Relaxed structures from a DFT study of the Co vacancy at the prismatic ⟨a⟩ edge dislocation in Co (P63/mmc)

They can include metastable forms and reference structures, such as a clean host or a free molecule. Learned potentials proposed many of the starting structures, and made any amorphous part.

The defect in the dipole's cell (Co647, net moment 1071.9 μB), relaxed in RPBE with the first 422 atoms held:
647
Lattice="34.2018 0 0 1.196 26.1624 0 0 0 8.156" pbc="T T T"
Co 20.522 1.218 0.001
Co 17.907 1.325 0.001
Co 15.282 1.448 0.001
Co 33.582 1.363 0.001
Co 2.027 1.491 0.001
Co 4.681 1.609 0.001
Co 12.645 1.569 0.001
Co 7.336 1.68 0.001
Co 10.004 1.654 0.001
Co 21.863 3.33 0.001
Co 24.433 3.286 0.001
Co 27.003 3.29 0.001
Co 29.584 3.343 0.001
Co 19.279 3.416 0.001
Co 32.184 3.433 0.001
Co 0.604 3.548 0.001
Co 16.681 3.523 0.001
Co 14.055 3.643 0.001
Co 3.256 3.677 0.001
Co 5.948 3.788 0.001
Co 8.689 3.794 0.001
Co 11.393 3.764 0.001
Co 20.625 5.539 0.001
Co 23.17 5.476 0.001
Co 25.712 5.454 0
Co 28.258 5.478 0
Co 30.814 5.542 0
Co 18.069 5.632 0.001
Co 33.387 5.639 0
Co 15.489 5.74 0.001
Co 1.791 5.756 0
Co 4.462 5.893 0
Co 12.86 5.859 0.001
Co 7.307 5.96 0.001
Co 10.089 5.976 0.001
Co 24.451 7.643 0
Co 26.961 7.641 0
Co 21.945 7.691 0.001
Co 29.471 7.686 0
Co 19.448 7.778 0.001
Co 31.973 7.774 0
Co 16.964 7.889 0.001
Co 34.456 7.896 0.001
Co 14.511 8.026 0.001
Co 2.693 8.055 0.001
Co 12.108 8.194 0.001
Co 5.075 8.252 0.001
Co 7.418 8.374 0.002
Co 9.756 8.363 0.001
Co 20.755 9.941 0.001
Co 23.222 9.857 0
Co 18.301 10.056 0.001
Co 1.332 10.203 0.001
Co 15.864 10.191 0.001
Co 13.442 10.341 0.001
Co 3.75 10.373 0.001
Co 6.172 10.517 0.001
Co 11.025 10.488 0.001
Co 8.597 10.565 0.001
Co 19.579 12.227 0.001
Co 17.148 12.363 0.001
Co 2.466 12.515 0.001
Co 14.72 12.501 0.001
Co 4.905 12.645 0.001
Co 12.286 12.629 0.001
Co 7.365 12.718 0.001
Co 9.833 12.71 0.001
Co 18.404 14.535 0.001
Co 15.973 14.668 0.001
Co 3.648 14.791 0.001
Co 13.531 14.785 0.001
Co 6.114 14.875 0.001
Co 8.594 14.902 0.001
Co 11.071 14.87 0.001
Co 17.246 16.829 0.001
Co 14.794 16.94 0.001
Co 4.845 17.024 0.001
Co 12.322 17.026 0.001
Co 7.337 17.072 0.001
Co 9.833 17.072 0.001
Co 16.109 19.079 0.001
Co 6.054 19.223 0.001
Co 8.577 19.248 0.001
Co 11.097 19.229 0.001
Co 13.61 19.169 0.001
Co 17.513 21.182 0.001
Co 4.732 21.344 0.001
Co 14.95 21.284 0.001
Co 7.291 21.399 0.001
Co 9.845 21.406 0.001
Co 12.396 21.365 0.001
Co 18.925 23.246 0.001
Co 3.377 23.429 0.001
Co 16.319 23.366 0.001
Co 5.975 23.517 0.001
Co 11.141 23.542 0.001
Co 13.726 23.47 0.001
Co 8.561 23.56 0.001
Co 20.338 25.301 0.001
Co 17.711 25.425 0.001
Co 1.986 25.481 0.001
Co 15.089 25.548 0.001
Co 4.62 25.599 0.001
Co 12.473 25.646 0.001
Co 7.243 25.683 0.001
Co 9.857 25.705 0.001
Co 19.189 0.621 2.04
Co 16.566 0.744 2.04
Co 0.731 0.806 2.04
Co 3.376 0.924 2.04
Co 13.939 0.867 2.04
Co 6.025 1.021 2.04
Co 8.662 1.047 2.04
Co 11.309 0.97 2.04
Co 23.138 2.623 2.04
Co 25.718 2.604 2.04
Co 28.304 2.644 2.04
Co 20.552 2.698 2.04
Co 30.901 2.732 2.04
Co 17.96 2.802 2.04
Co 33.513 2.845 2.04
Co 15.352 2.922 2.04
Co 1.942 2.969 2.04
Co 12.724 3.042 2.04
Co 4.597 3.087 2.04
Co 10.064 3.137 2.04
Co 7.308 3.195 2.04
Co 21.884 4.802 2.04
Co 24.435 4.759 2.039
Co 26.988 4.764 2.04
Co 29.547 4.817 2.04
Co 19.329 4.884 2.04
Co 32.116 4.905 2.04
Co 0.498 5.011 2.04
Co 16.766 4.986 2.04
Co 3.113 5.12 2.04
Co 14.178 5.092 2.04
Co 5.794 5.2 2.04
Co 8.76 5.176 2.04
Co 11.54 5.184 2.04
Co 23.183 6.936 2.039
Co 25.704 6.915 2.039
Co 28.227 6.94 2.039
Co 20.671 6.998 2.04
Co 30.746 7.003 2.039
Co 18.172 7.089 2.04
Co 33.251 7.098 2.04
Co 1.523 7.213 2.04
Co 15.695 7.195 2.04
Co 3.937 7.349 2.04
Co 13.263 7.314 2.04
Co 10.896 7.438 2.04
Co 6.281 7.463 2.041
Co 8.582 7.479 2.041
Co 21.96 9.141 2.04
Co 24.448 9.093 2.039
Co 19.489 9.227 2.04
Co 31.914 9.225 2.04
Co 17.037 9.339 2.04
Co 34.367 9.346 2.04
Co 2.593 9.495 2.04
Co 14.605 9.47 2.04
Co 12.192 9.616 2.04
Co 5.001 9.655 2.04
Co 9.791 9.741 2.04
Co 7.399 9.761 2.041
Co 20.752 11.383 2.04
Co 18.31 11.501 2.04
Co 1.31 11.644 2.04
Co 15.879 11.634 2.04
Co 3.734 11.798 2.04
Co 13.454 11.774 2.04
Co 6.161 11.919 2.04
Co 11.028 11.897 2.04
Co 8.596 11.958 2.04
Co 17.136 13.806 2.04
Co 14.705 13.942 2.04
Co 4.911 14.076 2.04
Co 7.362 14.142 2.04
Co 9.819 14.136 2.04
Co 12.267 14.062 2.04
Co 15.982 16.112 2.04
Co 3.635 16.233 2.04
Co 13.528 16.227 2.04
Co 6.105 16.314 2.04
Co 8.584 16.34 2.04
Co 11.061 16.309 2.04
Co 17.318 18.279 2.04
Co 14.834 18.39 2.04
Co 4.811 18.475 2.04
Co 7.321 18.523 2.04
Co 9.83 18.522 2.04
Co 12.336 18.475 2.04
Co 16.21 20.536 2.04
Co 13.654 20.628 2.04
Co 6.022 20.685 2.04
Co 8.568 20.71 2.04
Co 11.11 20.689 2.04
Co 17.597 22.646 2.04
Co 4.695 22.818 2.04
Co 12.416 22.836 2.04
Co 14.999 22.752 2.04
Co 7.276 22.873 2.04
Co 9.846 22.879 2.04
Co 18.995 24.721 2.04
Co 16.37 24.843 2.04
Co 3.33 24.912 2.04
Co 5.953 25.005 2.04
Co 8.555 25.049 2.04
Co 11.148 25.03 2.04
Co 13.756 24.95 2.04
Co 20.522 1.218 4.079
Co 17.907 1.325 4.079
Co 15.282 1.448 4.079
Co 33.582 1.363 4.079
Co 2.027 1.491 4.079
Co 4.681 1.609 4.079
Co 12.645 1.569 4.079
Co 7.336 1.68 4.079
Co 10.004 1.654 4.079
Co 21.863 3.33 4.079
Co 24.433 3.286 4.079
Co 27.003 3.29 4.079
Co 29.584 3.343 4.079
Co 19.279 3.416 4.079
Co 32.184 3.433 4.079
Co 0.604 3.548 4.078
Co 16.681 3.523 4.079
Co 14.055 3.643 4.079
Co 3.256 3.677 4.079
Co 5.948 3.788 4.079
Co 8.689 3.794 4.079
Co 11.393 3.764 4.079
Co 20.625 5.539 4.079
Co 23.17 5.476 4.079
Co 25.712 5.454 4.078
Co 28.258 5.478 4.078
Co 30.814 5.542 4.078
Co 18.069 5.632 4.079
Co 33.387 5.639 4.078
Co 15.489 5.74 4.079
Co 1.791 5.756 4.078
Co 4.462 5.893 4.078
Co 12.86 5.859 4.079
Co 7.307 5.96 4.079
Co 10.089 5.976 4.079
Co 24.451 7.643 4.078
Co 26.961 7.641 4.078
Co 21.945 7.691 4.079
Co 29.471 7.686 4.078
Co 19.448 7.778 4.079
Co 31.973 7.774 4.078
Co 16.964 7.889 4.079
Co 34.456 7.897 4.079
Co 14.511 8.026 4.079
Co 2.693 8.055 4.079
Co 12.108 8.194 4.079
Co 5.075 8.252 4.079
Co 7.418 8.374 4.08
Co 9.756 8.363 4.079
Co 20.755 9.941 4.079
Co 23.222 9.857 4.078
Co 18.301 10.056 4.079
Co 1.332 10.203 4.079
Co 15.864 10.191 4.079
Co 13.442 10.341 4.079
Co 3.75 10.373 4.079
Co 6.172 10.517 4.079
Co 11.025 10.488 4.079
Co 8.597 10.565 4.079
Co 19.579 12.227 4.079
Co 17.148 12.363 4.079
Co 2.466 12.515 4.079
Co 14.72 12.501 4.079
Co 4.905 12.645 4.079
Co 12.286 12.629 4.079
Co 7.365 12.718 4.079
Co 9.833 12.71 4.079
Co 18.404 14.535 4.079
Co 15.973 14.668 4.079
Co 3.648 14.791 4.079
Co 13.531 14.785 4.079
Co 6.114 14.875 4.079
Co 8.594 14.902 4.079
Co 11.071 14.87 4.079
Co 17.246 16.829 4.079
Co 14.794 16.94 4.079
Co 4.845 17.024 4.079
Co 12.322 17.026 4.079
Co 7.337 17.072 4.079
Co 9.833 17.072 4.079
Co 16.109 19.079 4.079
Co 6.054 19.223 4.079
Co 8.577 19.248 4.079
Co 11.097 19.229 4.079
Co 13.61 19.169 4.079
Co 17.513 21.182 4.079
Co 4.732 21.344 4.079
Co 14.95 21.284 4.079
Co 7.291 21.399 4.079
Co 9.845 21.406 4.079
Co 12.396 21.365 4.079
Co 18.925 23.246 4.079
Co 3.377 23.429 4.079
Co 16.319 23.366 4.079
Co 5.975 23.517 4.079
Co 11.141 23.542 4.079
Co 13.726 23.47 4.079
Co 8.561 23.56 4.079
Co 20.338 25.301 4.079
Co 17.711 25.425 4.079
Co 1.986 25.481 4.079
Co 15.089 25.548 4.079
Co 4.62 25.599 4.079
Co 12.473 25.646 4.079
Co 7.243 25.683 4.079
Co 9.857 25.705 4.079
Co 19.189 0.621 6.118
Co 16.566 0.744 6.118
Co 0.731 0.806 6.118
Co 3.376 0.924 6.118
Co 13.939 0.867 6.118
Co 6.025 1.021 6.118
Co 8.662 1.047 6.118
Co 11.309 0.97 6.118
Co 23.138 2.623 6.118
Co 25.718 2.604 6.118
Co 28.304 2.644 6.118
Co 20.552 2.698 6.118
Co 30.901 2.732 6.118
Co 17.96 2.802 6.118
Co 33.513 2.845 6.118
Co 15.352 2.922 6.118
Co 1.942 2.969 6.118
Co 12.724 3.042 6.118
Co 4.597 3.087 6.118
Co 10.064 3.137 6.118
Co 7.308 3.195 6.118
Co 21.884 4.802 6.118
Co 24.435 4.759 6.117
Co 26.988 4.764 6.118
Co 29.547 4.817 6.118
Co 19.329 4.884 6.118
Co 32.116 4.905 6.118
Co 0.498 5.011 6.118
Co 16.766 4.986 6.118
Co 3.113 5.12 6.118
Co 14.178 5.092 6.118
Co 5.794 5.2 6.118
Co 8.76 5.176 6.118
Co 11.54 5.184 6.118
Co 23.183 6.936 6.117
Co 25.704 6.915 6.117
Co 28.227 6.94 6.117
Co 20.671 6.998 6.118
Co 30.746 7.003 6.117
Co 18.172 7.089 6.118
Co 33.251 7.098 6.118
Co 1.523 7.213 6.118
Co 15.695 7.195 6.118
Co 3.937 7.349 6.118
Co 13.263 7.314 6.118
Co 10.896 7.438 6.118
Co 6.281 7.463 6.119
Co 8.582 7.479 6.119
Co 21.96 9.141 6.118
Co 24.448 9.093 6.117
Co 19.489 9.227 6.118
Co 31.914 9.225 6.118
Co 17.037 9.339 6.118
Co 34.367 9.346 6.118
Co 2.593 9.495 6.118
Co 14.605 9.47 6.118
Co 12.192 9.616 6.118
Co 5.001 9.655 6.118
Co 9.791 9.741 6.118
Co 7.399 9.761 6.119
Co 20.752 11.383 6.118
Co 18.31 11.501 6.118
Co 1.31 11.644 6.118
Co 15.879 11.634 6.118
Co 3.734 11.798 6.118
Co 13.454 11.774 6.118
Co 6.161 11.919 6.118
Co 11.028 11.897 6.118
Co 8.596 11.958 6.118
Co 17.136 13.806 6.118
Co 14.705 13.942 6.118
Co 4.911 14.076 6.118
Co 7.362 14.142 6.118
Co 9.819 14.136 6.118
Co 12.267 14.062 6.118
Co 15.982 16.112 6.118
Co 3.635 16.233 6.118
Co 13.528 16.227 6.118
Co 6.105 16.314 6.118
Co 8.584 16.34 6.118
Co 11.061 16.309 6.118
Co 17.318 18.279 6.118
Co 14.834 18.39 6.118
Co 4.811 18.475 6.118
Co 7.321 18.523 6.118
Co 9.83 18.522 6.118
Co 12.336 18.475 6.118
Co 16.21 20.536 6.118
Co 13.654 20.628 6.118
Co 6.022 20.685 6.118
Co 8.568 20.71 6.118
Co 11.11 20.689 6.118
Co 17.597 22.646 6.118
Co 4.695 22.818 6.118
Co 12.416 22.836 6.118
Co 14.999 22.752 6.118
Co 7.276 22.873 6.118
Co 9.846 22.879 6.118
Co 18.995 24.721 6.118
Co 16.37 24.843 6.118
Co 3.33 24.912 6.118
Co 5.953 25.005 6.118
Co 8.555 25.049 6.118
Co 11.148 25.03 6.118
Co 13.756 24.95 6.118
Co 23.136 1.13 0.001
Co 25.724 1.101 0.001
Co 28.31 1.135 0.001
Co 30.927 1.228 0.001
Co 25.697 9.826 0
Co 28.177 9.849 0
Co 30.648 9.927 0
Co 33.101 10.053 0.001
Co 24.463 12.038 0
Co 26.92 12.022 0
Co 22.017 12.119 0.001
Co 29.375 12.084 0.001
Co 31.812 12.212 0.001
Co 34.24 12.363 0.001
Co 25.694 14.21 0
Co 28.126 14.225 0
Co 23.267 14.296 0.001
Co 20.838 14.413 0.001
Co 30.547 14.37 0.001
Co 32.97 14.524 0.001
Co 1.2 14.67 0.001
Co 26.919 16.399 0
Co 24.538 16.46 0
Co 29.275 16.512 0.001
Co 22.134 16.588 0.001
Co 19.7 16.709 0.001
Co 31.678 16.674 0.001
Co 34.107 16.821 0.001
Co 2.365 16.937 0.001
Co 26.09 18.708 0
Co 23.597 18.757 0.001
Co 30.207 18.795 0.001
Co 21.103 18.863 0.001
Co 32.704 18.944 0.001
Co 18.613 18.967 0.001
Co 1.015 19.063 0.001
Co 3.531 19.158 0.001
Co 28.247 20.577 0.001
Co 25.345 20.897 0.001
Co 22.69 20.968 0.001
Co 31.159 20.994 0.001
Co 20.084 21.067 0.001
Co 33.78 21.141 0.001
Co 2.162 21.256 0.001
Co 26.911 22.859 0.001
Co 29.59 22.919 0.001
Co 24.173 23.031 0.001
Co 21.532 23.131 0.001
Co 32.315 23.166 0.001
Co 34.963 23.314 0.001
Co 25.617 25.088 0.001
Co 28.222 25.079 0.001
Co 22.963 25.199 0.001
Co 30.856 25.177 0.001
Co 33.531 25.343 0.001
Co 24.424 0.443 2.039
Co 21.806 0.522 2.039
Co 27.024 0.45 2.038
Co 29.64 0.543 2.037
Co 32.283 0.678 2.038
Co 26.943 9.092 2.039
Co 29.437 9.137 2.039
Co 23.211 11.303 2.039
Co 25.686 11.266 2.039
Co 28.169 11.287 2.04
Co 30.637 11.368 2.04
Co 33.082 11.496 2.04
Co 26.922 13.445 2.041
Co 24.456 13.467 2.04
Co 29.383 13.512 2.04
Co 22.008 13.556 2.039
Co 19.573 13.677 2.039
Co 31.818 13.65 2.04
Co 34.244 13.804 2.039
Co 2.471 13.955 2.04
Co 25.711 15.608 2.042
Co 28.129 15.635 2.045
Co 23.29 15.712 2.04
Co 30.534 15.794 2.044
Co 20.87 15.851 2.038
Co 18.433 15.985 2.038
Co 32.948 15.963 2.038
Co 1.179 16.114 2.039
Co 26.935 17.79 2.032
Co 24.617 17.851 2.024
Co 29.203 17.935 2.008
Co 22.243 18.017 2.028
Co 31.579 18.117 2.038
Co 19.805 18.154 2.036
Co 34.018 18.27 2.037
Co 2.305 18.388 2.039
Co 21.373 20.316 2.04
Co 29.824 20.285 2.027
Co 18.773 20.423 2.039
Co 32.5 20.411 2.041
Co 35.096 20.524 2.04
Co 3.466 20.62 2.04
Co 25.512 22.337 2.033
Co 28.288 22.311 2.008
Co 22.836 22.42 2.039
Co 20.203 22.528 2.039
Co 31.02 22.478 2.042
Co 33.676 22.617 2.038
Co 2.094 22.73 2.04
Co 26.918 24.431 2.043
Co 24.259 24.511 2.038
Co 29.57 24.511 2.029
Co 21.621 24.608 2.038
Co 32.24 24.666 2.039
Co 34.894 24.801 2.039
Co 24.033 20.207 2.054
Co 26.883 20.233 2.142
Co 23.136 1.132 4.079
Co 25.722 1.107 4.079
Co 28.31 1.146 4.079
Co 30.934 1.242 4.079
Co 25.698 9.827 4.078
Co 28.177 9.849 4.078
Co 30.648 9.928 4.079
Co 33.1 10.053 4.079
Co 24.462 12.037 4.078
Co 26.92 12.022 4.079
Co 22.016 12.117 4.079
Co 29.374 12.084 4.079
Co 31.811 12.212 4.079
Co 34.24 12.362 4.079
Co 25.69 14.214 4.078
Co 28.127 14.24 4.079
Co 23.259 14.29 4.079
Co 20.832 14.409 4.079
Co 30.552 14.37 4.079
Co 32.975 14.522 4.079
Co 1.203 14.669 4.079
Co 26.899 16.403 4.078
Co 24.506 16.452 4.079
Co 29.289 16.527 4.079
Co 22.104 16.575 4.079
Co 19.686 16.703 4.079
Co 31.697 16.675 4.079
Co 34.12 16.818 4.079
Co 2.37 16.937 4.079
Co 23.434 18.742 4.079
Co 25.75 18.68 4.078
Co 28.027 18.726 4.078
Co 30.346 18.824 4.079
Co 21.049 18.856 4.079
Co 18.597 18.966 4.079
Co 32.762 18.951 4.079
Co 1.03 19.064 4.079
Co 3.535 19.158 4.079
Co 25.3 20.949 4.079
Co 22.668 20.989 4.079
Co 28.549 20.962 4.079
Co 31.183 21.043 4.079
Co 20.074 21.073 4.079
Co 33.789 21.154 4.079
Co 2.165 21.258 4.079
Co 26.922 22.865 4.079
Co 21.526 23.141 4.079
Co 24.158 23.053 4.079
Co 29.668 23.069 4.079
Co 32.335 23.196 4.079
Co 34.966 23.32 4.079
Co 25.616 25.095 4.079
Co 28.223 25.105 4.079
Co 22.957 25.208 4.079
Co 30.88 25.227 4.079
Co 33.54 25.356 4.079
Co 26.883 20.233 6.018
Co 24.424 0.443 6.119
Co 21.806 0.522 6.119
Co 27.024 0.45 6.12
Co 29.64 0.543 6.121
Co 32.283 0.678 6.12
Co 26.943 9.092 6.117
Co 29.437 9.137 6.117
Co 23.211 11.303 6.117
Co 25.686 11.266 6.117
Co 28.169 11.288 6.117
Co 30.637 11.368 6.117
Co 33.082 11.496 6.118
Co 26.922 13.445 6.116
Co 24.456 13.467 6.117
Co 29.383 13.512 6.118
Co 22.008 13.556 6.119
Co 19.573 13.677 6.119
Co 31.818 13.651 6.117
Co 34.244 13.804 6.118
Co 2.471 13.955 6.118
Co 25.711 15.608 6.115
Co 28.129 15.635 6.112
Co 23.29 15.712 6.117
Co 30.533 15.795 6.113
Co 20.869 15.851 6.12
Co 18.433 15.985 6.12
Co 32.948 15.963 6.119
Co 1.179 16.114 6.119
Co 26.934 17.79 6.123
Co 24.617 17.851 6.133
Co 29.202 17.936 6.15
Co 22.243 18.017 6.13
Co 31.578 18.117 6.12
Co 19.805 18.154 6.122
Co 34.017 18.27 6.121
Co 2.305 18.388 6.119
Co 24.032 20.207 6.103
Co 21.373 20.316 6.117
Co 29.824 20.286 6.132
Co 18.773 20.423 6.119
Co 32.499 20.411 6.117
Co 35.096 20.524 6.118
Co 3.466 20.62 6.119
Co 25.512 22.337 6.125
Co 28.288 22.311 6.149
Co 22.836 22.42 6.119
Co 20.203 22.528 6.118
Co 31.02 22.478 6.116
Co 33.676 22.617 6.12
Co 2.094 22.73 6.118
Co 26.918 24.432 6.114
Co 24.259 24.511 6.119
Co 29.57 24.511 6.129
Co 21.621 24.608 6.119
Co 32.24 24.666 6.119
Co 34.894 24.801 6.119
